Relaxed point defects in InAsS3 (Cmc21)

Each is one defect in a periodic cell, named by the atoms that it adds and removes. Nearby atoms may have rearranged, and its site needn't be the most stable one. Unless it was free, the lattice is the bulk crystal's, which may come from another functional.

One S vacancy (As10In10S29, charge +2), loosely relaxed in r2SCAN+rVV10:
49
Lattice="7.3839 0 -6.3134 5.5379 9.3565 0 5.5379 -9.3565 6.3134" pbc="T T T"
S 9.229 4.649 -5.364
S 9.213 -1.545 -4.315
S 11.081 7.677 -4.348
S 11.178 1.451 -4.038
In 12.979 6.261 -3.259
In 9.177 6.345 -3.213
As 13.001 2.658 -3.085
As 5.232 2.778 -3.067
As 9.524 2.756 -3.02
S 9.25 -4.674 -2.181
S 10.916 4.466 -2.227
S 7.411 4.775 -2.213
S 7.331 -1.562 -1.12
S 3.689 -1.474 -1.055
S 11.078 -1.478 -1.05
S 14.811 -1.497 -1.1
S 5.486 1.635 -1.095
S 9.295 1.615 -1.063
S 12.941 1.572 -1.061
S 16.639 1.663 -1.012
In 12.891 -6.008 -0.208
As 9.297 -2.759 -0.05
As 16.682 -2.753 -0.056
As 5.533 -2.702 -0.08
As 12.968 -2.607 -0.068
In 7.378 3.096 -0.062
As 7.413 6.645 -0.042
In 9.213 -6.337 0.07
In 3.653 3.003 0.114
In 11.094 3.031 0.15
S 7.395 -4.715 0.948
S 11.027 -4.638 0.934
S 5.513 4.644 0.962
S 9.195 4.628 0.983
S 5.524 -1.589 1.908
S 12.932 -1.511 1.944
S 9.26 -1.619 1.993
S 11.069 1.45 2.248
S 7.414 1.471 2.19
S 9.164 -7.897 2.264
In 7.399 -3.012 3.023
In 3.659 -3.006 3.075
In 11.146 -3.011 3.112
As 7.262 -6.7 3.233
As 9.127 2.74 3.202
S 5.59 -4.593 3.99
S 9.418 -4.846 4.073
S 7.289 -7.736 5.321
S 11.083 -1.495 5.278

One S vacancy (As10In10S29, charge -2), loosely relaxed in r2SCAN+rVV10:
49
Lattice="7.3839 0 -6.3134 5.5379 9.3565 0 5.5379 -9.3565 6.3134" pbc="T T T"
S 9.182 4.675 -5.35
S 9.264 -1.578 -4.321
S 11.111 7.798 -4.3
S 11.172 1.472 -4.223
As 9.351 2.579 -3.269
As 12.919 2.729 -3.213
In 9.28 6.257 -3.208
In 12.974 6.342 -3.211
S 9.301 -4.621 -2.213
S 7.417 4.728 -2.244
S 11.177 4.854 -2.136
S 5.486 1.621 -1.222
S 9.245 1.568 -1.162
S 12.93 1.624 -1.153
S 16.578 1.634 -1.121
S 3.681 -1.514 -1.045
S 7.382 -1.483 -1.037
S 11.078 -1.514 -1.012
S 14.784 -1.492 -0.993
As 5.633 -2.738 -0.073
In 3.651 3.106 -0.077
In 7.366 3.065 -0.148
In 11.048 3.067 -0.05
In 9.221 -6.263 -0.018
As 12.987 -2.831 -0.008
As 9.34 -2.729 0
As 16.631 -2.712 -0.033
As 7.456 6.615 -0.05
In 12.901 -6.876 0.904
S 7.345 -4.68 0.94
S 11.055 -4.616 0.939
S 5.532 4.645 0.93
S 9.187 4.675 0.897
S 9.248 -1.568 2.007
S 12.936 -1.636 2.004
S 5.567 -1.545 2.033
S 9.146 -7.853 2.122
S 7.36 1.566 2.12
S 11.07 1.528 2.195
As 10.874 -6.689 3
In 11.09 -3.076 3.128
In 3.761 -3.029 3.093
In 7.375 -3.012 3.125
As 9.19 2.777 3.24
As 7.167 -6.581 3.279
S 5.568 -4.597 4.113
S 9.22 -4.57 4.131
S 7.303 -7.736 5.276
S 11.05 -1.499 5.286

One S vacancy (As10In10S29, charge +1, atomic moments summing to 0.5 μB), loosely relaxed in r2SCAN+rVV10:
49
Lattice="7.3839 0 -6.3134 5.5379 9.3565 0 5.5379 -9.3565 6.3134" pbc="T T T"
S 9.23 4.68 -5.351
S 9.184 -1.543 -4.292
S 11.035 7.698 -4.276
S 11.22 1.469 -4.112
As 5.498 2.482 -3.205
In 12.938 6.287 -3.238
In 9.156 6.35 -3.164
As 9.551 2.72 -3.087
As 13.047 2.668 -3.118
S 9.228 -4.657 -2.2
S 10.911 4.459 -2.235
S 7.377 4.771 -2.221
S 7.282 -1.554 -1.095
S 5.53 1.615 -1.104
S 9.316 1.588 -1.101
S 12.961 1.567 -1.085
S 3.668 -1.461 -1.027
S 11.062 -1.482 -1.032
S 14.781 -1.447 -1.029
S 16.682 1.675 -1.008
In 12.907 -5.99 -0.215
As 5.535 -2.695 -0.074
In 7.415 3.112 -0.113
As 9.324 -2.792 -0.021
As 16.573 -2.765 -0.031
As 12.941 -2.591 -0.024
In 3.693 3.082 -0.008
As 7.359 6.667 -0.037
In 9.23 -6.359 0.074
In 11.105 3.017 0.108
S 7.403 -4.745 0.948
S 11.008 -4.626 0.943
S 9.2 4.579 1.003
S 5.526 4.652 0.955
S 5.537 -1.618 1.931
S 9.233 -1.609 1.977
S 12.871 -1.534 1.993
S 7.433 1.476 2.168
S 11.092 1.464 2.243
S 9.183 -7.928 2.262
In 7.427 -3.054 3.111
In 3.641 -3.008 3.067
As 7.338 -6.674 3.22
In 11.06 -3.052 3.171
As 9.184 2.757 3.167
S 5.517 -4.58 3.982
S 9.238 -4.63 4.12
S 7.338 -7.712 5.305
S 11.083 -1.487 5.318

One S vacancy (As10In10S29, charge -1, atomic moments summing to 0.6 μB), loosely relaxed in r2SCAN+rVV10:
49
Lattice="7.3839 0 -6.3134 5.5379 9.3565 0 5.5379 -9.3565 6.3134" pbc="T T T"
S 9.192 4.705 -5.371
S 11.113 7.771 -4.353
S 9.256 -1.591 -4.315
S 11.149 1.495 -4.164
As 9.291 2.569 -3.203
As 12.921 2.751 -3.172
In 9.283 6.265 -3.21
In 12.969 6.32 -3.2
S 9.296 -4.649 -2.205
S 7.436 4.731 -2.24
S 11.158 4.76 -2.2
S 5.475 1.648 -1.189
S 3.682 -1.504 -1.054
S 7.352 -1.479 -1.06
S 9.243 1.591 -1.123
S 12.923 1.631 -1.127
S 16.568 1.621 -1.118
S 11.091 -1.52 -1.044
S 14.802 -1.517 -1.045
As 5.613 -2.709 -0.076
In 7.362 3.078 -0.099
As 7.446 6.62 -0.052
In 9.226 -6.282 0.004
As 12.994 -2.801 -0.031
As 9.347 -2.735 -0.018
As 16.644 -2.722 -0.045
In 3.636 3.097 -0.006
In 11.066 3.079 -0.003
In 12.85 -6.725 0.761
S 7.369 -4.686 0.933
S 11.04 -4.578 0.918
S 5.534 4.645 0.939
S 9.198 4.662 0.908
S 5.558 -1.574 1.981
S 9.249 -1.584 1.998
S 12.959 -1.618 1.981
S 7.362 1.539 2.132
S 9.204 -7.833 2.158
S 11.063 1.521 2.211
As 10.834 -6.599 3.098
In 3.746 -3.057 3.083
In 7.395 -3.049 3.088
In 11.118 -3.041 3.121
As 9.155 2.75 3.23
As 7.144 -6.578 3.302
S 9.297 -4.68 4.086
S 5.601 -4.626 4.11
S 7.306 -7.731 5.277
S 11.074 -1.495 5.275

One S vacancy (As10In10S29, charge -3, atomic moments summing to 0.6 μB), loosely relaxed in r2SCAN+rVV10:
49
Lattice="7.3839 0 -6.3134 5.5379 9.3565 0 5.5379 -9.3565 6.3134" pbc="T T T"
S 9.228 4.729 -5.367
S 9.258 -1.565 -4.307
S 11.084 7.823 -4.285
S 11.144 1.453 -4.196
As 5.413 2.485 -3.288
As 9.322 2.489 -3.269
As 12.925 2.723 -3.23
In 9.272 6.269 -3.197
In 12.945 6.376 -3.191
S 9.289 -4.595 -2.225
S 7.414 4.729 -2.236
S 11.156 4.872 -2.115
S 12.917 1.624 -1.161
S 16.576 1.61 -1.17
S 5.482 1.611 -1.123
S 9.265 1.583 -1.125
S 3.678 -1.496 -1.027
S 7.325 -1.452 -1.037
S 11.095 -1.505 -1.001
S 14.779 -1.491 -0.981
As 5.634 -2.708 -0.089
In 3.65 3.113 -0.082
In 7.367 3.098 -0.142
As 7.421 6.646 -0.059
In 9.235 -6.265 -0.044
As 9.4 -2.752 0.021
As 12.984 -2.835 -0.011
As 16.588 -2.738 -0.02
In 11.056 3.098 -0.04
In 12.908 -6.89 0.83
S 7.383 -4.679 0.924
S 11.023 -4.595 0.923
S 5.518 4.675 0.937
S 9.187 4.679 0.91
S 9.253 -1.584 2.024
S 12.926 -1.639 2.018
S 5.567 -1.51 2.048
S 9.129 -7.878 2.096
S 7.334 1.575 2.089
S 11.075 1.521 2.188
In 3.772 -3.02 3.092
In 7.349 -3.016 3.12
As 7.241 -6.629 3.225
In 11.088 -3.1 3.152
As 9.199 2.765 3.221
S 5.555 -4.585 4.12
S 9.193 -4.528 4.155
S 7.367 -7.761 5.202
S 11.085 -1.489 5.286

One As vacancy (As9In10S30, charge -3), loosely relaxed in r2SCAN+rVV10:
49
Lattice="7.3839 0 -6.3134 5.5379 9.3565 0 5.5379 -9.3565 6.3134" pbc="T T T"
S 9.266 4.586 -5.321
S 9.24 -1.653 -4.317
S 11.1 7.775 -4.322
S 7.427 1.515 -4.173
S 11.129 1.466 -4.14
In 9.18 6.371 -3.275
As 5.409 2.777 -3.165
As 9.085 2.781 -3.163
In 12.916 6.265 -3.208
In 11.121 -3.049 -3.086
As 12.823 2.695 -3.141
S 9.272 -4.714 -2.214
S 7.47 4.61 -2.192
S 11.089 4.702 -2.208
S 10.922 -1.487 -1.096
S 15.028 -1.46 -1.124
S 5.484 1.612 -1.111
S 9.184 1.609 -1.081
S 12.887 1.58 -1.086
S 16.617 1.648 -1.083
S 3.717 -1.529 -0.973
S 7.29 -1.522 -1.049
As 9.354 -2.665 -0.099
As 16.602 -2.625 -0.099
In 9.189 -6.3 0.031
In 12.897 -6.157 0.018
As 5.573 -2.753 -0.009
In 7.364 3.029 0.018
In 11.036 3.049 0.013
In 3.675 3.06 0.024
As 7.408 6.608 -0.029
S 7.34 -4.756 0.989
S 11.009 -4.737 0.97
S 5.566 4.584 0.985
S 9.217 4.62 1.008
S 9.253 -1.593 1.941
S 5.57 -1.632 2.04
S 12.945 -1.633 2.072
S 9.258 -7.865 2.183
S 7.399 1.472 2.2
S 11.092 1.491 2.192
In 11.184 -2.982 3.045
As 7.257 -6.609 3.186
In 7.463 -3.023 3.198
As 9.13 2.743 3.194
S 5.62 -4.68 4.112
S 9.365 -4.674 4.083
S 7.321 -7.717 5.224
S 11.144 -1.501 5.313

One In vacancy (As10In9S30, charge -3), loosely relaxed in r2SCAN+rVV10:
49
Lattice="7.3839 0 -6.3134 5.5379 9.3565 0 5.5379 -9.3565 6.3134" pbc="T T T"
S 9.253 4.839 -5.351
S 9.256 -1.596 -4.302
S 11.1 7.776 -4.305
S 11.082 1.498 -4.209
S 7.405 1.402 -4.055
As 5.55 2.606 -3.225
As 9.027 2.695 -3.157
As 12.814 2.713 -3.172
In 9.285 6.327 -3.144
In 12.948 6.327 -3.149
S 9.292 -4.652 -2.197
S 7.458 4.681 -2.199
S 11.13 4.727 -2.185
S 11.105 -1.539 -1.071
S 7.247 -1.438 -1.088
S 5.483 1.649 -1.13
S 12.867 1.607 -1.111
S 16.612 1.595 -1.133
S 9.202 1.654 -1.08
S 3.661 -1.471 -1.01
S 14.81 -1.534 -1.032
As 5.652 -2.67 -0.065
In 3.569 3.052 -0.052
In 9.295 -6.349 -0.002
As 13.025 -2.917 -0.016
As 9.498 -2.823 0.018
As 16.525 -2.795 0.021
In 7.332 3.086 0.039
In 11.068 3.093 0.038
As 7.385 6.682 -0.045
S 7.425 -4.703 0.905
S 11.017 -4.485 0.929
S 9.211 4.645 0.94
S 5.466 4.637 0.975
S 12.954 -1.651 1.994
S 5.573 -1.562 1.994
S 9.287 -1.598 2.006
S 9.379 -7.893 2.082
S 7.308 1.494 2.13
S 11.075 1.488 2.212
In 3.76 -3.101 3.069
In 7.421 -3.074 3.076
In 11.109 -3.04 3.191
As 7.199 -6.638 3.328
As 9.152 2.652 3.272
S 5.622 -4.629 4.087
S 9.257 -4.622 4.137
S 7.263 -7.715 5.226
S 11.164 -1.469 5.283

One interstitial As atom (As11In10S30, charge +5), loosely relaxed in r2SCAN+rVV10:
51
Lattice="7.3839 0 -6.3134 5.5379 9.3565 0 5.5379 -9.3565 6.3134" pbc="T T T"
S 9.223 4.633 -5.297
S 9.25 -1.441 -4.332
S 10.957 7.843 -4.318
S 11.07 1.516 -4.171
S 7.407 1.412 -4.124
As 9.116 2.701 -3.228
In 9.217 6.244 -3.151
In 12.854 6.652 -3.168
In 11.16 -2.738 -3.145
As 12.448 2.841 -2.959
S 9.234 -4.48 -2.225
S 7.42 4.557 -2.099
S 11.126 4.639 -2.113
S 5.211 1.402 -1.294
S 9.446 1.419 -1.257
S 14.824 -1.579 -1.066
S 3.7 -1.491 -1.057
S 12.856 1.582 -1.125
S 7.336 -1.403 -0.951
S 16.682 1.587 -1.048
S 11.131 -1.458 -0.908
In 7.313 2.374 -0.634
In 9.182 -6.361 0.002
As 9.353 -2.693 -0.002
As 5.615 -2.612 0.023
As 16.641 -2.616 -0.021
In 3.61 3.011 -0.01
As 7.405 6.752 -0.034
As 12.98 -2.78 0.06
In 11.03 2.965 0.119
In 12.938 -6.343 0.157
S 7.329 -4.753 0.937
S 11.016 -4.696 0.938
S 5.552 4.784 1.034
S 9.186 4.782 1.054
S 7.39 1.785 1.831
S 9.273 -1.676 1.996
S 12.909 -1.683 2.049
S 5.675 -1.518 2.033
As 7.363 3.957 2.035
S 9.157 -7.949 2.093
S 11.115 1.44 2.288
As 10.865 -6.691 3.072
In 7.449 -3.179 3.08
As 7.434 -6.707 3.226
In 11.107 -3.169 3.181
As 9.667 2.789 3.414
S 9.278 -4.772 4.159
S 5.516 -4.749 4.168
S 7.336 -7.814 5.229
S 11.046 -1.46 5.24

One interstitial As atom (As11In10S30, charge +3), loosely relaxed in r2SCAN+rVV10:
51
Lattice="7.3839 0 -6.3134 5.5379 9.3565 0 5.5379 -9.3565 6.3134" pbc="T T T"
S 9.211 4.632 -5.308
S 11.107 7.817 -4.373
S 9.238 -1.474 -4.346
S 7.415 1.545 -4.183
S 11.03 1.545 -4.055
As 9.09 2.919 -3.272
In 9.221 6.472 -3.268
In 12.976 6.399 -3.228
As 5.621 2.672 -3.105
As 12.575 2.861 -3.008
S 11.186 4.655 -2.254
S 7.488 4.753 -2.222
S 9.273 -4.511 -2.116
S 3.736 -1.421 -1.067
S 5.615 1.611 -1.068
S 16.631 1.613 -1.132
S 12.782 1.664 -1.058
S 9.219 1.845 -1.126
S 7.421 -1.476 -1.023
S 11.065 -1.483 -0.986
S 14.705 -1.435 -1.033
In 12.918 -6.226 -0.093
As 9.269 -3 -0.124
As 16.656 -2.645 -0.062
In 9.208 -6.425 0.022
As 5.594 -2.6 -0.045
As 12.906 -2.617 -0.015
In 7.356 3.201 0.015
As 7.454 6.736 -0.025
In 3.749 3.028 0.113
In 11.056 3.25 0.079
S 11.002 -4.684 0.947
As 9.19 0.274 0.946
S 5.517 4.746 0.942
S 7.458 -4.656 0.97
S 9.19 4.771 0.991
S 5.555 -1.51 1.959
S 12.872 -1.483 1.998
S 7.512 1.42 2.064
S 10.86 1.456 2.094
S 9.202 -1.79 2.202
S 9.37 -7.906 2.255
In 11.187 -3.102 3.113
In 3.696 -2.934 3.095
In 7.242 -3.062 3.215
As 9.178 2.77 3.184
As 7.75 -6.562 3.293
S 9.119 -4.833 4.13
S 5.457 -4.655 4.082
S 7.472 -7.716 5.24
S 11.062 -1.487 5.242

One interstitial As atom (As11In10S30, charge +4, atomic moments summing to 0.7 μB), loosely relaxed in r2SCAN+rVV10:
51
Lattice="7.3839 0 -6.3134 5.5379 9.3565 0 5.5379 -9.3565 6.3134" pbc="T T T"
S 9.235 4.656 -5.32
S 9.241 -1.49 -4.348
S 10.995 7.814 -4.308
S 11.085 1.503 -4.179
S 7.408 1.433 -4.146
As 9.115 2.715 -3.241
In 9.221 6.255 -3.172
In 12.883 6.567 -3.162
In 11.12 -2.813 -3.142
As 12.485 2.796 -2.974
S 11.167 4.626 -2.157
S 7.429 4.567 -2.141
S 9.227 -4.337 -2.046
S 5.226 1.42 -1.315
S 9.438 1.465 -1.28
S 3.697 -1.528 -1.053
S 12.863 1.615 -1.095
S 16.665 1.601 -1.051
S 14.797 -1.556 -1.043
S 7.35 -1.4 -0.943
S 11.112 -1.432 -0.928
In 7.31 2.417 -0.587
In 9.185 -6.266 -0.023
As 5.596 -2.652 0.021
As 12.964 -2.736 0.042
As 16.655 -2.652 -0.014
As 9.3 -2.623 0.019
In 3.656 3.045 0.002
As 7.402 6.666 -0.022
In 12.941 -6.306 0.141
In 11.011 3.03 0.115
S 7.328 -4.705 0.97
S 11.032 -4.684 0.955
S 5.573 4.716 0.999
S 9.183 4.745 1.02
S 7.402 1.512 1.732
S 12.914 -1.652 2.04
S 5.616 -1.55 2.028
S 9.156 -7.898 2.069
S 9.267 -1.609 2.079
As 7.382 3.751 2.157
S 11.114 1.461 2.267
As 10.876 -6.667 3.061
In 7.439 -3.117 3.098
As 7.437 -6.666 3.223
In 11.097 -3.137 3.162
As 9.639 2.757 3.395
S 9.263 -4.757 4.142
S 5.487 -4.773 4.152
S 7.352 -7.776 5.226
S 11.06 -1.492 5.259

One interstitial In atom (As10In11S30, charge +3), loosely relaxed in r2SCAN+rVV10:
51
Lattice="7.3839 0 -6.3134 5.5379 9.3565 0 5.5379 -9.3565 6.3134" pbc="T T T"
S 9.188 4.746 -5.366
S 7.469 1.4 -4.289
S 10.922 1.462 -4.252
S 11.064 7.827 -4.318
S 9.228 -1.849 -4.092
As 9.175 2.596 -3.234
In 9.243 6.323 -3.233
As 13.181 2.789 -3.08
In 12.809 6.34 -3.068
S 11.064 4.719 -2.251
S 14.683 4.53 -2.187
S 7.409 4.806 -2.112
S 9.238 1.49 -1.192
S 11.03 -1.536 -1.05
S 5.376 1.588 -1.129
S 12.976 1.604 -1.138
S 16.677 1.558 -1.125
S 3.693 -1.55 -0.955
S 7.313 -1.419 -0.977
S 14.807 -1.449 -1.023
In 11.025 3.061 -0.205
As 7.433 6.139 -0.112
In 9.29 -6.356 0.021
In 12.892 -6.242 0.02
As 9.286 -2.668 -0.018
As 12.998 -2.684 -0.004
As 5.548 -2.632 0.019
As 16.66 -2.615 -0.005
In 7.347 2.766 -0.021
In 3.68 3.184 0.063
In 1.804 0.023 0.616
S 11.055 -4.648 0.937
S 9.117 4.59 0.901
S 7.336 -4.851 1.043
S 5.645 4.625 0.956
S 9.268 -1.568 1.993
S 12.937 -1.542 1.986
S 11.083 1.532 2.037
S 5.496 -1.551 2.054
S 9.181 -7.827 2.171
S 7.455 1.407 2.235
As 7.217 -6.441 2.893
In 3.78 -3.174 3.144
In 11.123 -3.002 3.099
In 7.396 -2.927 3.114
As 10.74 -6.539 3.242
As 9.258 2.635 3.172
S 5.636 -4.667 4.079
S 9.329 -4.717 4.068
S 7.393 -7.602 5.177
S 11.108 -1.49 5.318

One interstitial In atom (As10In11S30, charge +1), loosely relaxed in r2SCAN+rVV10:
51
Lattice="7.3839 0 -6.3134 5.5379 9.3565 0 5.5379 -9.3565 6.3134" pbc="T T T"
S 9.182 4.432 -5.191
S 9.256 -1.552 -4.258
S 7.401 1.571 -4.258
S 10.975 1.558 -4.263
S 11.076 7.869 -4.294
As 9.141 2.927 -3.416
In 11.088 -3.082 -3.153
As 5.594 2.768 -3.172
As 12.689 2.787 -3.248
In 12.91 6.381 -3.212
In 9.253 6.508 -3.073
S 7.486 4.78 -2.177
S 11.046 4.859 -2.236
S 9.187 -4.487 -2.079
S 12.802 1.705 -1.275
S 16.45 1.536 -1.15
S 5.597 1.628 -1.157
S 7.407 -1.458 -0.978
S 11.165 -1.516 -0.986
S 14.691 -1.415 -0.989
S 3.714 -1.354 -0.911
S 9.272 1.564 -0.696
In 12.794 -6.285 -0.184
As 9.186 -2.95 -0.149
In 3.717 3.083 -0.116
In 11.078 3.283 -0.101
In 9.16 -6.373 0.003
As 12.901 -2.682 -0.009
As 5.574 -2.578 0.022
As 16.654 -2.618 -0.001
In 7.366 3.122 -0.014
As 7.462 6.677 0.047
S 11.008 -4.696 0.93
S 7.442 -4.58 0.938
S 5.521 4.763 0.887
S 9.164 4.791 0.967
In 9.701 0.611 1.628
S 12.023 1.399 1.612
S 12.911 -1.609 2.038
S 9.24 -1.707 2.086
S 5.514 -1.555 2.081
S 6.973 1.482 2.129
S 9.421 -7.832 2.225
As 8.798 2.544 3.128
As 7.511 -6.655 3.154
In 11.144 -3.098 3.21
In 7.297 -3.029 3.267
S 5.539 -4.738 4.039
S 9.236 -4.576 4.131
S 7.355 -7.761 5.155
S 10.984 -1.449 5.312

One interstitial In atom (As10In11S30, charge +2, atomic moments summing to 0.6 μB), loosely relaxed in r2SCAN+rVV10:
51
Lattice="7.3839 0 -6.3134 5.5379 9.3565 0 5.5379 -9.3565 6.3134" pbc="T T T"
S 9.186 4.44 -5.182
S 9.273 -1.539 -4.277
S 11.096 7.851 -4.298
S 7.385 1.558 -4.249
S 10.987 1.552 -4.213
As 9.104 2.914 -3.411
As 5.551 2.732 -3.158
As 12.62 2.825 -3.174
In 12.947 6.368 -3.24
In 9.271 6.481 -3.118
S 9.264 -4.6 -2.158
S 7.507 4.753 -2.188
S 11.107 4.792 -2.234
S 16.468 1.6 -1.178
S 12.785 1.704 -1.218
S 5.582 1.618 -1.132
S 7.438 -1.486 -1.018
S 11.157 -1.518 -0.984
S 3.731 -1.38 -0.953
S 14.707 -1.411 -1.005
S 9.241 1.608 -0.772
In 12.809 -6.279 -0.155
As 9.227 -2.962 -0.147
In 3.711 3.067 -0.086
In 9.144 -6.383 0.045
As 12.917 -2.672 -0.004
As 5.608 -2.591 -0.001
As 16.661 -2.621 -0.015
In 7.344 3.158 -0.03
In 11.07 3.274 -0.029
As 7.494 6.692 0.026
S 11.012 -4.696 0.941
S 5.508 4.747 0.9
S 7.447 -4.584 0.951
S 9.175 4.809 0.961
In 9.489 0.572 1.489
S 11.806 1.423 1.74
S 9.243 -1.775 2
S 12.911 -1.6 2.039
S 5.573 -1.534 2.034
S 9.361 -7.861 2.227
S 7.1 1.577 2.193
In 3.736 -3.017 3.138
As 7.475 -6.644 3.191
In 11.168 -3.124 3.217
As 8.845 2.725 3.171
In 7.31 -3.05 3.271
S 5.539 -4.714 4.058
S 9.245 -4.6 4.134
S 7.352 -7.76 5.178
S 10.98 -1.45 5.278

S in place of one As atom (As9In10S31, charge +1), loosely relaxed in r2SCAN+rVV10:
50
Lattice="7.3839 0 -6.3134 5.5379 9.3565 0 5.5379 -9.3565 6.3134" pbc="T T T"
S 9.242 4.627 -5.378
S 9.302 -1.594 -4.28
S 11.173 7.701 -4.302
S 7.407 1.501 -4.179
S 11.093 1.471 -4.138
In 9.322 6.222 -3.252
As 5.428 2.708 -3.155
As 9.137 2.707 -3.171
As 12.804 2.734 -3.154
In 13.013 6.32 -3.104
S 9.306 -4.636 -2.171
S 7.457 4.726 -2.216
S 11.163 4.685 -2.189
S 3.715 -1.497 -1.077
S 5.508 1.616 -1.098
S 9.206 1.597 -1.121
S 16.577 1.613 -1.129
S 12.878 1.657 -1.135
S 7.411 -1.492 -0.955
S 14.492 -1.431 -0.978
S 11.181 -1.477 -0.944
S 12.941 -2.396 -0.067
In 9.212 -6.343 0.036
In 12.885 -6.22 0.005
As 5.604 -2.709 -0.01
In 3.635 2.997 0.018
In 7.373 3.049 -0.032
In 11.028 3.084 -0.014
As 3.979 6.497 0.037
As 7.542 6.647 -0.019
As 9.18 -2.83 0.084
S 7.405 -4.633 0.943
S 9.196 4.67 0.943
S 5.472 4.772 0.932
S 11.018 -4.7 0.959
S 12.936 -1.578 1.867
S 5.563 -1.618 2.014
S 9.219 -1.665 2.095
S 7.394 1.511 2.131
S 11.08 1.505 2.129
S 9.252 -7.893 2.178
In 3.749 -3.077 3.149
In 11.099 -3.134 3.124
As 7.264 -6.658 3.174
In 7.382 -3.114 3.209
As 9.123 2.719 3.157
S 5.574 -4.689 4.109
S 9.281 -4.697 4.144
S 7.306 -7.758 5.181
S 11.158 -1.551 5.292

S in place of one In atom (As10In9S31, charge +1), loosely relaxed in r2SCAN+rVV10:
50
Lattice="7.3839 0 -6.3134 5.5379 9.3565 0 5.5379 -9.3565 6.3134" pbc="T T T"
S 9.314 4.906 -5.345
S 11.101 7.734 -4.311
S 9.25 -1.606 -4.246
S 7.564 1.302 -4.23
S 11.164 1.499 -4.16
As 9.198 2.736 -3.261
As 12.928 2.743 -3.219
In 11.142 -2.93 -3.134
In 12.955 6.33 -3.072
In 9.272 6.382 -3.096
S 9.321 -4.658 -2.182
S 11.117 4.648 -2.199
S 7.472 4.687 -2.24
S 9.12 1.574 -1.302
S 13.053 1.557 -1.2
S 5.313 1.656 -1.22
S 7.131 -1.383 -1.095
S 14.806 -1.495 -0.984
S 3.677 -1.412 -0.976
S 11.073 -1.488 -0.933
S 16.893 1.383 -0.675
In 11.076 2.948 -0.233
In 7.241 3.058 -0.192
In 9.359 -6.335 -0.055
As 13.031 -2.769 0.029
As 5.541 -2.537 -0.05
As 7.389 6.665 0.023
As 9.512 -2.83 0.128
As 16.516 -2.836 0.089
In 3.582 3.085 0.085
S 12.964 -7.076 0.175
S 10.981 -4.457 0.964
S 5.513 4.653 0.987
S 7.355 -4.91 1.063
S 9.204 4.38 1.083
S 12.963 -1.586 2.022
S 5.536 -1.442 1.995
S 7.415 1.546 1.996
S 11.043 1.57 2.008
S 9.09 -7.791 2.149
S 9.317 -1.597 2.103
As 9.144 2.905 2.849
As 7.107 -6.351 2.924
In 7.357 -2.895 3.094
As 10.652 -6.502 3.161
In 11.16 -2.999 3.258
S 5.619 -4.562 4.033
S 9.29 -4.767 4.112
S 11.278 -1.504 5.354
S 7.192 -7.846 5.479

As in place of one S atom (As11In10S29, charge -1), loosely relaxed in r2SCAN+rVV10:
50
Lattice="7.3839 0 -6.3134 5.5379 9.3565 0 5.5379 -9.3565 6.3134" pbc="T T T"
S 9.214 4.707 -5.372
S 9.273 -1.597 -4.309
S 11.075 7.76 -4.269
As 7.352 1.234 -4.201
S 11.093 1.513 -4.166
As 5.508 2.565 -3.173
As 12.801 2.76 -3.161
In 9.262 6.26 -3.176
In 12.962 6.336 -3.172
As 9.089 2.654 -3.134
S 9.288 -4.647 -2.212
S 7.434 4.685 -2.193
S 11.172 4.74 -2.185
S 16.557 1.627 -1.173
S 5.495 1.604 -1.063
S 9.21 1.63 -1.064
S 12.891 1.65 -1.129
S 3.7 -1.494 -1.03
S 7.385 -1.465 -1.011
S 11.087 -1.494 -1.017
S 14.765 -1.477 -0.995
In 9.213 -6.27 0.006
As 5.613 -2.697 -0.023
As 9.303 -2.714 -0.001
As 12.976 -2.733 -0.002
As 16.642 -2.723 -0.023
In 3.661 3.093 -0.016
In 7.349 3.09 0.003
In 11.052 3.1 0.002
As 7.442 6.65 -0.037
In 12.895 -6.374 0.077
S 7.371 -4.657 0.948
S 11.048 -4.65 0.935
S 5.515 4.702 0.949
S 9.214 4.698 0.939
S 5.566 -1.59 2.028
S 9.259 -1.599 2.017
S 12.925 -1.63 2.037
S 9.224 -7.897 2.112
S 7.391 1.526 2.138
S 11.116 1.516 2.135
As 7.321 -6.629 3.142
In 3.743 -3.07 3.142
In 11.098 -3.111 3.147
As 9.13 2.742 3.146
In 7.408 -3.051 3.16
S 5.583 -4.654 4.139
S 9.244 -4.575 4.154
S 7.377 -7.74 5.148
S 11.089 -1.496 5.289

In in place of one S atom (As10In11S29, charge +1), loosely relaxed in r2SCAN+rVV10:
50
Lattice="7.3839 0 -6.3134 5.5379 9.3565 0 5.5379 -9.3565 6.3134" pbc="T T T"
S 9.191 4.646 -5.348
S 9.15 -1.579 -4.285
S 11.155 7.784 -4.296
S 11.097 1.411 -4.068
In 7.263 0.306 -3.384
In 11.078 -2.925 -3.192
As 5.399 2.382 -3.171
In 12.942 6.166 -3.197
In 9.282 6.275 -3.193
As 9.174 2.29 -3.133
As 12.86 2.705 -3.104
S 9.332 -4.668 -2.219
S 11.102 4.695 -2.216
S 7.44 4.789 -2.138
S 7.374 -1.46 -1.149
S 14.806 -1.436 -1.079
S 12.89 1.614 -1.102
S 16.605 1.715 -1.102
S 3.64 -1.496 -1.038
S 11.122 -1.423 -1.014
S 5.425 1.587 -1.007
S 9.277 1.594 -0.967
In 12.878 -5.969 -0.29
As 5.497 -2.648 -0.054
As 13.044 -2.601 -0.053
As 7.38 6.545 -0.131
In 9.181 -6.302 0.041
As 9.373 -2.672 -0.032
In 3.604 3.055 0.037
In 7.347 3.081 -0.035
In 11.068 3.161 0.039
S 7.4 -4.67 0.941
S 11.014 -4.653 0.928
S 5.494 4.683 0.906
S 9.181 4.774 0.938
S 9.309 -1.563 1.964
S 12.984 -1.59 1.995
S 5.542 -1.522 1.959
S 11.128 1.529 2.146
S 9.134 -7.994 2.179
S 7.378 1.53 2.161
In 7.439 -2.989 3.05
In 11.143 -3.112 3.083
As 9.087 2.816 3.146
As 7.304 -6.687 3.153
S 5.56 -4.552 3.944
S 9.263 -4.511 4.197
S 11.046 -1.529 5.223
S 7.265 -7.717 5.265
As 9.297 -2.814 6.141
